Relaxed point defects in CoNi2B3 (Cmcm)

Each is one defect in a periodic cell, named by the atoms that it adds and removes. Nearby atoms may have rearranged, and its site needn't be the most stable one. Unless it was free, the lattice is the bulk crystal's, which may come from another functional.

One interstitial H atom (B24Co8HNi16), relaxed in r2SCAN with the lattice free:
49
Lattice="-4.3844 3.6236 -2.9676 -4.3861 -3.6262 -5.9361 -13.1568 -3.628 -2.968" pbc="T T T"
B -20.512 -4.129 -11.138
Ni -18.999 -4.666 -9.648
B -17.524 -3.108 -9.644
Ni -14.679 -6.219 -8.167
H -13.518 -5.064 -8.169
B -17.534 -4.141 -8.164
B -14.605 -4.058 -8.169
B -11.679 -4.088 -8.167
Ni -16.069 -2.553 -8.166
Co -13.128 -2.552 -8.173
Ni -10.213 -2.557 -8.17
B -13.134 -0.52 -8.171
B -10.172 -0.487 -8.168
Ni -16.069 -4.658 -6.683
Ni -10.216 -4.659 -6.684
B -14.562 -3.107 -6.679
B -11.714 -3.11 -6.683
B -8.752 -3.086 -6.684
Co -17.535 -1.04 -6.685
Ni -14.612 -1.041 -6.689
Ni -11.659 -1.04 -6.684
Co -8.756 -1.044 -6.674
B -10.17 0.511 -6.685
B -7.348 0.508 -6.683
Co -13.134 -4.67 -6.639
B -14.571 -4.108 -5.198
B -11.712 -4.106 -5.197
Co -13.142 -2.554 -5.197
Ni -10.227 -2.569 -5.199
Ni -7.275 -2.568 -5.202
Co -4.374 -2.559 -5.202
B -13.138 -0.511 -5.202
B -10.171 -0.491 -5.202
B -7.324 -0.485 -5.205
Ni -11.638 1.063 -5.2
Co -8.751 1.074 -5.209
Ni -5.849 1.062 -5.202
Co -8.737 -1.05 -3.762
B -11.734 -3.117 -3.718
B -8.745 -3.111 -3.726
Ni -11.676 -1.036 -3.714
Ni -5.831 -1.032 -3.718
B -10.166 0.516 -3.722
B -7.329 0.516 -3.718
B -4.374 0.546 -3.718
Ni -7.281 2.59 -3.719
B -4.367 -0.511 -2.23
Ni -2.904 1.065 -2.233
B -1.408 0.517 -0.748
